Relaxed structures from a DFT study of these cases:
- an O vacancy with added N near the interface of amorphous Al2O3 on amorphous InGaZnO4
- an O vacancy near the interface of amorphous Al2O3 on amorphous InGaZnO4

They can include metastable forms and reference structures, such as a clean host or a free molecule. Learned potentials proposed many of the starting structures, and made any amorphous part.

A periodic cell (Al52Ga20In20NO157Zn20, charge +3), relaxed in HSE06:
270
Lattice="11 0 0 0 11 0 0 0 25.6374" pbc="T T T"
O 7.63 9.485 0.257
O 0.319 9.914 0.25
Ga 8.319 3.818 0.394
In 2.622 3.983 0.529
O 5.702 7.168 0.585
Zn 7.024 0.271 0.75
Zn 3.589 0.571 0.733
Ga 5.715 5.322 1.126
O 8.993 5.389 1.125
In 3.613 7.536 1.087
O 1.445 7.724 1.125
In 9.463 9.102 1.095
O 5.907 3.271 1.217
In 10.987 6.163 1.198
O 3.868 5.418 1.335
O 3.384 9.809 1.588
O 3.115 2.242 1.651
O 9.114 2.716 1.655
Zn 0.02 2.905 1.663
O 0.421 0.978 1.772
Zn 1.509 9.647 1.851
O 0.948 4.497 2.184
O 5.836 0.305 2.348
O 8.819 10.604 2.514
Ga 5.827 2.12 2.59
O 9.695 7.568 2.555
O 6.417 5.608 2.895
Zn 8.478 5.846 2.986
Ga 10.393 0.316 3.127
O 4.364 7.727 3.08
Ga 2.891 2.039 3.442
O 0.426 9.739 3.491
In 4.335 9.9 3.468
Zn 8.853 2.865 3.558
O 1.089 6.736 3.703
O 7.167 2.061 3.857
O 4.631 2.702 3.89
Zn 5.024 4.709 4.006
Ga 1.374 4.892 3.96
Ga 10.782 7.998 3.99
O 2.959 0.363 4.123
Zn 2.918 7.138 4.232
In 7.443 10.924 4.215
O 1.669 3.018 4.336
O 9.323 4.554 4.284
In 6.074 7.367 4.323
O 10.102 1.449 4.538
O 6.069 9.421 4.457
O 3.228 5.209 4.561
O 7.957 6.948 5.037
Zn 1.651 10.204 4.992
O 3.001 8.843 5.112
Ga 5.752 2.401 5.492
Zn 0.1 2.933 5.591
O 6.184 4.215 5.557
O 8.777 10.084 5.624
O 10.705 8.144 5.789
O 0.84 4.877 5.851
O 6.644 0.903 5.998
In 8.241 5.032 5.951
O 5.121 6.844 6.147
In 2.778 4.015 6.307
O 4.133 2.299 6.521
In 9.803 0.521 6.642
Zn 0.302 6.499 6.687
In 8.723 8.244 6.667
O 0.865 10.732 6.694
In 3.885 8.282 6.902
Zn 2.728 0.914 7.034
O 1.484 2.505 7.098
O 9.714 2.604 7.05
O 9.425 6.28 7.349
O 4.191 10.401 7.289
Zn 5.616 5.364 7.384
O 1.79 7.61 7.56
In 6.389 10.823 7.712
O 7.439 4.461 7.799
Ga 0.814 9.202 7.755
O 7.068 8.824 7.896
O 3.944 4.48 7.966
O 8.418 0.429 8.309
Ga 4.39 2.704 8.427
In 8.05 2.583 8.478
O 10.154 8.909 8.505
O 6.054 1.888 8.57
In 0.218 2.998 8.669
Zn 8.591 5.542 8.975
O 4.183 8.3 9.004
O 3.267 1.23 9.1
Ga 3.828 10.21 9.129
O 1.949 9.737 9.219
O 5.919 6.022 9.335
O 10.889 1.066 9.374
Zn 2.25 7.574 9.524
O 9.483 3.839 9.614
In 6.238 8.042 9.607
O 5.545 10.467 9.9
Zn 1.55 0.455 9.974
O 1.553 3.712 10.052
Ga 10.059 7.957 10.096
In 9.288 0.188 10.257
O 4.566 3.356 10.302
O 8.461 6.996 10.288
Ga 4.708 5.212 10.413
Zn 6.001 1.497 10.511
O 0.548 6.984 10.489
O 7.953 1.755 10.647
O 3.13 6.29 10.713
Ga 2.911 2.787 11
O 9.734 9.445 11.275
In 1.286 5.221 11.528
O 2.141 1.229 11.624
In 9.201 3.155 11.614
O 5.739 8.337 11.72
O 3.231 9.226 11.686
Zn 4.91 10.277 11.882
Zn 8.086 6.194 12.039
Ga 4.046 7.397 11.966
O 5.039 1.203 12.143
O 5.189 5.85 12.155
O 10.152 1.294 12.39
O 2.792 3.956 12.392
O 7.742 4.412 12.466
O 10.546 4.479 12.453
Ga 0.966 1.271 12.977
Ga 9.69 9.022 13.077
Ga 2.065 9.095 13.078
O 8.25 7.822 13.165
Zn 4.204 4.729 13.343
O 0.37 8.218 13.38
Ga 6.533 8.338 13.415
O 2.993 7.462 13.517
Ga 5.814 1.664 13.675
O 6.005 10.087 13.779
O 7.559 2.06 13.883
O 1.477 10.668 13.886
O 1.338 5.294 14.091
Al 7.462 3.95 14.15
O 0.607 2.508 14.262
O 5.518 3.486 14.331
Al 10.791 4.341 14.253
O 9.484 10.245 14.43
In 9.454 1.398 14.474
Al 0.631 6.863 14.486
O 10.076 6.144 14.823
O 9.178 3.631 14.851
O 5.466 7.805 14.919
O 7.221 5.602 14.995
O 3.328 9.364 15.167
Al 5.063 9.766 15.218
N 5.002 0.867 15.313
O 4.165 5.63 15.3
Al 3.477 7.446 15.294
O 2.812 3.473 15.726
Al 1.9 10.367 15.658
Al 4.516 3.78 15.831
O 1.79 6.974 15.812
Al 1.986 5.089 15.884
Al 8.67 6.31 15.851
Al 1.193 2.476 16.027
Al 5.815 6.188 16
Al 9.634 9.63 16.099
O 2.124 0.978 16.216
O 4.759 1.626 16.21
O 0.356 4.156 16.161
O 8.706 8.094 16.204
O 10.364 1.742 16.401
O 0.397 9.677 16.406
Al 9.655 3.42 16.711
O 5.628 9.582 16.865
O 8.236 10.446 16.857
O 5.694 4.468 16.954
O 8.728 4.996 17.111
O 7.885 2.536 17.166
O 3.893 7.535 17.184
Al 7.278 8.836 17.16
O 6.755 6.958 17.31
O 2.734 10.075 17.633
Al 7.245 4.094 17.671
O 2.366 5.173 17.679
Al 7.968 0.908 17.853
Al 4.209 9.141 17.855
Al 2.438 0.968 18.008
O 1.371 2.531 17.986
Al 0.944 9.511 18.145
Al 2.701 6.773 18.282
O 10.141 3.401 18.534
Al 1.115 4.258 18.596
O 1.381 7.878 18.6
O 6.496 0.5 18.728
Al 10.85 1.765 18.812
O 10.237 9.081 18.771
O 0.957 0.18 18.884
O 9.359 0.774 18.931
O 3.764 1.548 18.902
O 0.058 5.653 18.863
O 7.259 8.761 18.923
Al 7.279 6.945 19.075
O 7.484 4.549 19.34
Al 9.41 4.945 19.295
O 8.96 6.721 19.35
Al 10.689 7.361 19.298
Al 5.28 1.436 19.628
O 4.653 9.073 19.569
Al 9.383 10.234 19.823
O 3.521 6.621 19.876
Al 6.367 9.97 19.934
O 6.073 6.362 20.243
O 1.879 4.208 20.301
O 0.524 1.875 20.517
O 6.153 2.656 20.609
Al 4.916 7.615 20.71
Al 0.943 0.143 20.819
O 5.196 0.148 20.835
Al 6.258 4.581 20.787
O 7.918 10.446 20.754
O 2.138 9.794 20.87
O 9.831 4.649 21.004
Al 2.992 5.402 21.009
O 0.112 7.413 21.021
O 10.444 10.314 21.187
Al 3.865 10.019 21.294
Al 1.362 3.002 21.509
O 6.219 8.757 21.476
O 4.44 4.505 21.561
Al 0.114 5.741 21.843
Al 1.611 8.132 21.792
O 3.696 8.287 21.969
Al 6.791 1.739 22.052
O 1.91 6.282 22.107
O 7.243 4.86 22.313
Al 7.547 9.639 22.272
O 8.415 2.376 22.41
O 2.779 2.4 22.461
Al 8.935 4.251 22.487
O 1.019 0.437 22.604
O 0.558 4.004 22.687
Al 4.197 3.374 22.932
O 3.851 10.836 22.937
O 6.871 0.138 23.021
Al 10.603 10.24 22.982
O 9.831 5.946 23.103
O 9.042 9.099 23.078
O 5.687 2.476 23.211
O 0.771 8.823 23.286
Al 2.486 0.852 23.368
O 5.067 6.436 23.415
Al 4.213 7.897 23.645
Al 6.601 5.76 23.72
Al 9.313 7.46 23.806
Al 5.339 10.84 23.884
Al 8.878 1.848 24.045
O 7.611 7.154 24.207
O 10.051 0.548 24.276
O 9.4 3.633 24.3
O 5.442 9.104 24.256
Al 0.188 3.975 24.386
O 4.075 3.51 24.692
O 2.878 8.037 24.738
O 2.182 0.568 25.026
Al 1.088 8.383 25.037
Al 5.762 2.706 25.077
O 6.71 4.622 25.111
O 7.569 1.987 25.236
Al 6.633 8.226 25.24
O 5.242 0.867 25.303
O 1.065 5.19 25.25
O 10.305 7.67 25.257
O 0.619 2.592 25.37
Al 0.493 0.758 25.568

A periodic cell (Al52Ga20In20NO157Zn20, charge +2, net moment 1 μB), relaxed in HSE06:
270
Lattice="11 0 0 0 11 0 0 0 25.6374" pbc="T T T"
O 0.315 9.907 0.245
O 7.628 9.475 0.26
Ga 8.311 3.794 0.375
In 2.614 3.971 0.511
O 5.708 7.158 0.588
Zn 6.988 0.254 0.72
Zn 3.587 0.56 0.722
Ga 5.711 5.309 1.121
O 8.99 5.369 1.103
In 3.612 7.527 1.077
O 1.441 7.712 1.113
In 9.462 9.094 1.101
O 5.905 3.259 1.21
In 10.983 6.15 1.179
O 3.862 5.409 1.313
O 3.108 2.236 1.637
O 3.386 9.788 1.567
O 9.1 2.704 1.652
Zn 0.006 2.894 1.652
O 0.412 0.968 1.763
Zn 1.512 9.635 1.841
O 0.94 4.484 2.178
O 5.801 0.299 2.304
O 9.705 7.542 2.547
Ga 5.839 2.103 2.584
O 8.841 10.567 2.55
O 6.419 5.591 2.891
Zn 8.479 5.814 2.97
Ga 10.413 0.302 3.14
O 4.377 7.718 3.073
Ga 2.902 2.025 3.43
In 4.361 9.892 3.44
O 0.447 9.721 3.49
Zn 8.858 2.838 3.564
O 1.115 6.725 3.693
O 7.176 2.012 3.854
O 4.643 2.68 3.887
Ga 1.386 4.878 3.949
Zn 5.046 4.687 4.024
Ga 10.798 7.976 3.981
O 2.966 0.339 4.084
Zn 2.94 7.126 4.24
O 1.684 3.001 4.334
O 9.307 4.539 4.277
In 6.085 7.355 4.325
In 7.491 10.907 4.267
O 6.103 9.411 4.419
O 10.11 1.44 4.543
O 3.242 5.191 4.55
Zn 1.679 10.183 4.991
O 7.961 6.941 5.052
O 3.035 8.831 5.117
Ga 5.75 2.369 5.505
Zn 0.104 2.908 5.596
O 6.203 4.177 5.559
O 8.813 10.091 5.688
O 0.844 4.859 5.833
O 10.715 8.119 5.775
O 6.645 0.877 6.023
In 8.242 5.021 5.958
O 5.131 6.822 6.147
In 2.783 3.987 6.291
O 4.13 2.269 6.52
In 9.839 0.506 6.742
Zn 0.319 6.483 6.682
In 8.743 8.229 6.69
O 0.9 10.712 6.695
In 3.912 8.272 6.915
Zn 2.732 0.891 7.064
O 1.48 2.498 7.106
O 9.712 2.599 7.066
O 9.445 6.258 7.348
O 4.207 10.379 7.313
Zn 5.618 5.364 7.424
O 1.809 7.589 7.558
O 7.442 4.472 7.815
Ga 0.841 9.182 7.762
In 6.405 10.814 7.761
O 3.942 4.461 7.943
O 7.07 8.8 7.905
O 8.42 0.427 8.369
Ga 4.386 2.697 8.437
In 8.05 2.59 8.501
O 10.172 8.885 8.485
O 6.054 1.891 8.588
In 0.23 3.01 8.69
Zn 8.611 5.549 8.986
O 4.193 8.277 9.015
O 3.272 1.213 9.092
O 1.956 9.726 9.225
Ga 3.842 10.182 9.16
O 10.899 1.038 9.312
O 5.91 6.011 9.373
Zn 2.258 7.553 9.532
O 9.499 3.852 9.623
In 6.253 8.036 9.64
O 5.563 10.452 9.911
Zn 1.564 0.46 9.962
O 1.55 3.722 10.083
Ga 10.065 7.977 10.104
In 9.318 0.254 10.342
O 4.555 3.357 10.304
O 8.459 7.017 10.283
Zn 6.006 1.511 10.541
Ga 4.718 5.205 10.482
O 0.548 6.992 10.495
O 7.955 1.809 10.65
O 3.132 6.291 10.737
Ga 2.914 2.805 11.036
O 9.737 9.457 11.284
O 2.136 1.238 11.615
In 9.189 3.203 11.64
In 1.296 5.24 11.579
O 5.746 8.323 11.745
O 3.234 9.252 11.659
Zn 4.933 10.281 11.934
Ga 4.054 7.41 11.98
Zn 8.05 6.249 12.053
O 5.069 1.21 12.164
O 5.172 5.845 12.205
O 10.157 1.3 12.344
O 2.809 3.972 12.418
O 7.737 4.462 12.46
O 10.553 4.494 12.483
Ga 0.965 1.273 12.972
Ga 2.053 9.103 13.045
Ga 9.669 9.025 13.092
O 8.217 7.85 13.185
Zn 4.178 4.757 13.445
O 0.356 8.224 13.385
O 2.997 7.513 13.514
Ga 6.475 8.307 13.501
Ga 5.804 1.678 13.734
O 7.583 2.089 13.809
O 5.952 10.051 13.798
O 1.465 10.667 13.865
Al 7.452 3.962 14.139
O 1.347 5.338 14.087
O 0.587 2.499 14.256
O 5.545 3.525 14.338
Al 10.799 4.379 14.291
O 9.478 10.272 14.428
In 9.452 1.427 14.475
Al 0.633 6.895 14.53
O 9.181 3.646 14.857
O 10.078 6.165 14.856
O 5.457 7.667 14.928
O 7.226 5.576 15.013
O 3.355 9.414 15.181
N 5.032 0.952 15.322
O 4.051 5.641 15.331
Al 3.529 7.513 15.292
Al 5.014 10.079 15.274
Al 1.892 10.376 15.635
O 2.82 3.462 15.702
Al 2.141 5.134 15.841
O 1.818 7.034 15.816
Al 4.56 3.539 15.893
Al 8.648 6.319 15.865
Al 1.218 2.504 16.015
Al 5.77 6.13 15.989
Al 9.617 9.646 16.097
O 2.099 0.977 16.213
O 0.377 4.17 16.154
O 8.687 8.109 16.192
O 4.854 1.766 16.33
O 10.363 1.753 16.416
O 0.386 9.681 16.388
Al 9.665 3.436 16.706
O 5.61 9.579 16.848
O 8.217 10.45 16.857
O 5.667 4.463 16.952
O 8.74 5.008 17.131
Al 7.243 8.825 17.132
O 7.893 2.557 17.168
O 3.899 7.554 17.214
O 6.757 6.924 17.291
O 2.723 10.082 17.639
Al 7.234 4.11 17.651
O 2.373 5.189 17.671
Al 7.946 0.92 17.834
Al 4.204 9.158 17.855
Al 2.432 0.965 17.995
O 1.386 2.539 17.978
Al 0.936 9.519 18.122
Al 2.686 6.793 18.266
O 10.162 3.421 18.526
Al 1.097 4.277 18.544
O 1.367 7.895 18.606
O 6.488 0.498 18.731
O 10.22 9.092 18.749
Al 10.848 1.77 18.776
O 0.048 5.677 18.849
O 0.932 0.183 18.866
O 9.341 0.796 18.92
O 7.209 8.745 18.899
O 3.696 1.469 19.021
Al 7.263 6.929 19.053
O 7.47 4.576 19.324
Al 9.403 4.964 19.267
Al 10.676 7.377 19.29
O 8.947 6.738 19.353
Al 5.269 1.437 19.616
O 4.635 9.132 19.589
Al 9.393 10.257 19.801
O 3.506 6.65 19.872
Al 6.379 9.977 19.923
O 6.054 6.37 20.237
O 1.863 4.227 20.277
O 0.514 1.879 20.498
O 6.133 2.678 20.579
Al 4.906 7.632 20.698
O 7.931 10.429 20.74
Al 0.945 0.154 20.798
Al 6.243 4.589 20.768
O 5.266 0.186 20.883
O 2.142 9.808 20.865
O 9.815 4.655 20.985
Al 2.979 5.414 20.989
O 0.103 7.422 21.016
O 10.449 10.315 21.17
Al 3.879 10.042 21.263
Al 1.359 3.011 21.475
O 6.219 8.758 21.473
O 4.425 4.514 21.552
Al 0.104 5.742 21.824
Al 1.612 8.14 21.775
Al 6.748 1.699 22.005
O 3.696 8.301 21.962
O 1.903 6.289 22.097
O 7.229 4.86 22.3
Al 7.555 9.628 22.259
O 2.767 2.401 22.444
O 8.376 2.36 22.376
Al 8.916 4.234 22.457
O 1.01 0.44 22.592
O 0.553 4.001 22.665
Al 4.188 3.369 22.91
O 3.848 10.839 22.921
O 6.893 0.122 23.034
Al 10.605 10.237 22.962
O 9.829 5.937 23.097
O 9.048 9.088 23.066
O 5.668 2.451 23.185
O 0.773 8.825 23.278
Al 2.479 0.852 23.352
O 5.061 6.438 23.427
Al 4.206 7.901 23.634
Al 6.595 5.756 23.71
Al 9.312 7.451 23.796
Al 5.339 10.835 23.863
Al 8.846 1.823 24.006
O 7.608 7.149 24.201
O 10.037 0.539 24.259
O 9.385 3.609 24.266
O 5.433 9.102 24.259
Al 0.173 3.962 24.36
O 4.07 3.503 24.673
O 2.873 8.033 24.731
O 2.175 0.567 25.013
Al 1.084 8.379 25.026
Al 5.754 2.699 25.057
O 6.7 4.609 25.097
O 7.558 1.981 25.221
O 1.054 5.172 25.235
O 10.301 7.665 25.249
Al 6.628 8.218 25.234
O 5.232 0.862 25.281
O 0.604 2.586 25.359
Al 0.483 0.752 25.555

A periodic cell (Al52Ga20In20NO157Zn20, charge +1), relaxed in HSE06:
270
Lattice="11 0 0 0 11 0 0 0 25.6374" pbc="T T T"
O 0.305 9.906 0.231
Ga 8.297 3.774 0.327
O 7.617 9.473 0.266
In 2.602 3.963 0.486
O 5.707 7.151 0.583
Zn 6.93 0.248 0.665
Zn 3.604 0.551 0.714
O 8.983 5.357 1.048
Ga 5.699 5.299 1.111
In 3.608 7.526 1.067
O 1.432 7.703 1.1
In 9.454 9.089 1.109
O 5.904 3.262 1.194
In 10.977 6.139 1.157
O 3.848 5.408 1.296
O 3.382 9.761 1.542
O 3.097 2.238 1.616
O 9.073 2.704 1.625
Zn 10.981 2.885 1.628
O 0.408 0.963 1.732
Zn 1.511 9.632 1.823
O 5.679 0.325 2.185
O 0.916 4.47 2.178
O 9.715 7.515 2.542
Ga 5.839 2.094 2.567
O 8.866 10.516 2.609
O 6.415 5.592 2.886
Zn 8.47 5.779 2.913
Ga 10.439 0.299 3.131
O 4.4 7.726 3.072
Ga 2.919 2.012 3.408
In 4.412 9.902 3.394
Zn 8.841 2.82 3.544
O 0.472 9.709 3.489
O 1.143 6.712 3.696
O 7.166 1.942 3.843
O 4.653 2.672 3.881
Ga 1.385 4.856 3.944
O 2.987 0.316 4.044
Zn 5.059 4.684 4.043
Ga 10.819 7.957 3.971
O 9.248 4.541 4.246
Zn 2.966 7.118 4.247
O 1.713 2.975 4.34
In 6.109 7.377 4.32
O 6.18 9.442 4.35
In 7.617 10.91 4.399
O 10.099 1.481 4.466
O 3.245 5.177 4.548
Zn 1.72 10.161 4.977
O 7.965 6.969 5.091
O 3.08 8.817 5.136
Ga 5.752 2.333 5.507
Zn 0.1 2.807 5.596
O 6.213 4.14 5.559
O 0.818 4.804 5.811
O 10.739 8.089 5.769
O 8.908 10.13 5.839
In 8.232 5.031 5.949
O 6.665 0.87 6.085
O 5.159 6.799 6.139
In 2.774 3.932 6.264
O 4.129 2.221 6.517
Zn 0.331 6.438 6.659
In 8.768 8.216 6.723
O 0.981 10.665 6.712
In 3.952 8.246 6.932
In 9.934 0.42 7.064
Zn 2.75 0.842 7.09
O 1.47 2.462 7.114
O 9.714 2.528 7.11
Zn 5.615 5.342 7.447
O 9.468 6.238 7.35
O 4.232 10.343 7.358
O 1.841 7.518 7.554
Ga 0.896 9.11 7.742
O 7.455 4.475 7.815
In 6.398 10.803 7.834
O 3.932 4.428 7.911
O 7.072 8.773 7.924
Ga 4.37 2.676 8.444
O 8.373 0.397 8.511
In 8.035 2.59 8.524
O 10.21 8.885 8.466
O 6.043 1.894 8.63
In 0.236 3.011 8.702
Zn 8.637 5.545 8.993
O 4.206 8.229 9.031
O 3.259 1.193 9.091
O 10.874 0.971 9.23
O 1.964 9.682 9.232
Ga 3.848 10.126 9.212
O 5.904 5.971 9.398
Zn 2.268 7.503 9.539
O 9.511 3.851 9.634
In 6.272 7.999 9.667
Zn 1.553 0.432 9.934
O 5.559 10.435 9.944
O 1.532 3.715 10.111
Ga 10.082 7.998 10.11
O 4.529 3.344 10.309
O 8.477 7.025 10.281
In 9.317 0.31 10.459
Ga 4.725 5.181 10.537
O 0.548 6.985 10.492
Zn 5.996 1.563 10.604
O 7.943 1.874 10.681
O 3.131 6.271 10.764
Ga 2.901 2.793 11.059
O 9.759 9.467 11.297
O 2.097 1.224 11.587
In 1.308 5.245 11.628
In 9.176 3.248 11.674
O 3.261 9.262 11.658
O 5.768 8.27 11.752
Ga 4.07 7.393 12.005
Zn 4.949 10.3 11.977
Zn 8.084 6.278 12.079
O 5.095 1.228 12.219
O 10.167 1.318 12.316
O 5.143 5.804 12.252
O 2.799 3.945 12.448
O 7.726 4.501 12.475
O 10.541 4.531 12.509
Ga 0.973 1.274 12.986
Ga 9.689 9.035 13.111
Ga 2.087 9.121 13.061
O 8.23 7.874 13.193
O 0.369 8.237 13.396
Zn 4.164 4.709 13.519
O 2.993 7.521 13.51
Ga 6.474 8.298 13.528
O 7.595 2.105 13.793
O 5.923 10.024 13.785
Ga 5.792 1.643 13.856
O 1.469 10.678 13.863
Al 7.431 3.964 14.15
O 1.346 5.365 14.093
O 0.564 2.498 14.261
Al 10.791 4.419 14.324
O 5.565 3.541 14.397
O 9.486 10.302 14.428
In 9.446 1.454 14.5
Al 0.638 6.922 14.56
O 9.181 3.663 14.871
O 10.078 6.188 14.884
O 5.476 7.622 14.924
O 7.236 5.569 15.027
O 3.361 9.415 15.159
N 4.894 0.989 15.328
O 4.005 5.708 15.331
Al 3.55 7.546 15.291
Al 4.995 10.214 15.274
Al 1.922 10.394 15.635
O 2.839 3.481 15.689
Al 2.212 5.168 15.836
O 1.826 7.069 15.833
Al 8.63 6.339 15.884
Al 1.24 2.535 16.014
Al 4.584 3.365 15.962
Al 5.748 6.098 15.976
Al 9.617 9.666 16.1
O 2.061 0.993 16.225
O 0.382 4.184 16.161
O 8.68 8.132 16.183
O 0.389 9.691 16.367
O 10.366 1.773 16.453
O 4.931 1.76 16.555
Al 9.664 3.455 16.717
O 5.603 9.589 16.817
O 8.213 10.467 16.851
O 5.634 4.473 16.957
Al 7.222 8.835 17.107
O 7.909 2.588 17.176
O 8.747 5.028 17.151
O 3.907 7.587 17.235
O 6.769 6.911 17.268
Al 7.213 4.133 17.636
O 2.719 10.094 17.609
O 2.376 5.215 17.674
Al 7.926 0.941 17.813
Al 4.213 9.196 17.842
Al 2.442 0.975 17.987
O 1.42 2.565 17.982
Al 0.931 9.536 18.096
Al 2.678 6.826 18.253
O 10.185 3.448 18.526
Al 1.084 4.303 18.521
O 1.358 7.923 18.61
O 6.49 0.491 18.735
Al 10.849 1.781 18.73
O 10.208 9.11 18.72
O 0.916 0.193 18.842
O 0.041 5.709 18.835
O 9.327 0.825 18.907
O 7.171 8.742 18.876
Al 7.251 6.925 19.033
O 3.614 1.314 19.194
Al 9.396 4.992 19.241
O 7.457 4.62 19.308
Al 10.666 7.403 19.282
O 8.938 6.767 19.353
Al 5.255 1.444 19.574
O 4.631 9.215 19.601
Al 9.411 10.287 19.777
O 3.492 6.695 19.871
Al 6.405 9.993 19.915
O 6.032 6.394 20.224
O 1.855 4.257 20.262
O 0.507 1.893 20.474
O 6.091 2.718 20.514
Al 6.22 4.608 20.74
Al 4.899 7.668 20.688
O 7.956 10.417 20.729
Al 0.953 0.176 20.772
O 2.142 9.827 20.849
O 5.371 0.257 20.934
O 9.798 4.67 20.968
Al 2.967 5.446 20.974
O 0.095 7.438 21.009
O 10.463 10.323 21.148
Al 3.886 10.099 21.213
Al 1.356 3.026 21.444
O 4.408 4.54 21.54
O 6.223 8.775 21.466
Al 0.092 5.753 21.813
Al 1.614 8.162 21.754
Al 6.676 1.65 21.923
O 3.699 8.337 21.95
O 1.896 6.313 22.091
Al 7.572 9.626 22.248
O 8.316 2.342 22.314
O 7.21 4.87 22.274
O 2.754 2.415 22.427
Al 8.882 4.207 22.413
O 1.008 0.453 22.576
O 0.554 4.014 22.639
Al 4.177 3.378 22.879
Al 10.61 10.242 22.937
O 3.847 10.863 22.881
O 6.926 0.112 23.052
O 5.646 2.439 23.137
O 9.828 5.936 23.095
O 9.06 9.081 23.05
Al 2.476 0.866 23.336
O 0.777 8.838 23.267
O 5.055 6.458 23.421
Al 4.193 7.918 23.616
Al 6.586 5.764 23.688
Al 9.308 7.448 23.787
Al 5.338 10.838 23.823
Al 8.79 1.787 23.937
O 10.018 0.536 24.224
O 9.362 3.579 24.206
O 7.599 7.157 24.187
Al 0.146 3.956 24.326
O 5.417 9.114 24.26
O 4.066 3.515 24.646
O 2.864 8.031 24.721
O 2.176 0.57 24.998
Al 5.742 2.705 25.018
Al 1.076 8.381 25.012
O 6.685 4.604 25.065
O 5.21 0.877 25.224
O 7.536 1.982 25.187
O 1.036 5.155 25.22
O 10.292 7.668 25.243
Al 6.616 8.219 25.223
O 0.584 2.583 25.333
Al 0.475 0.75 25.525
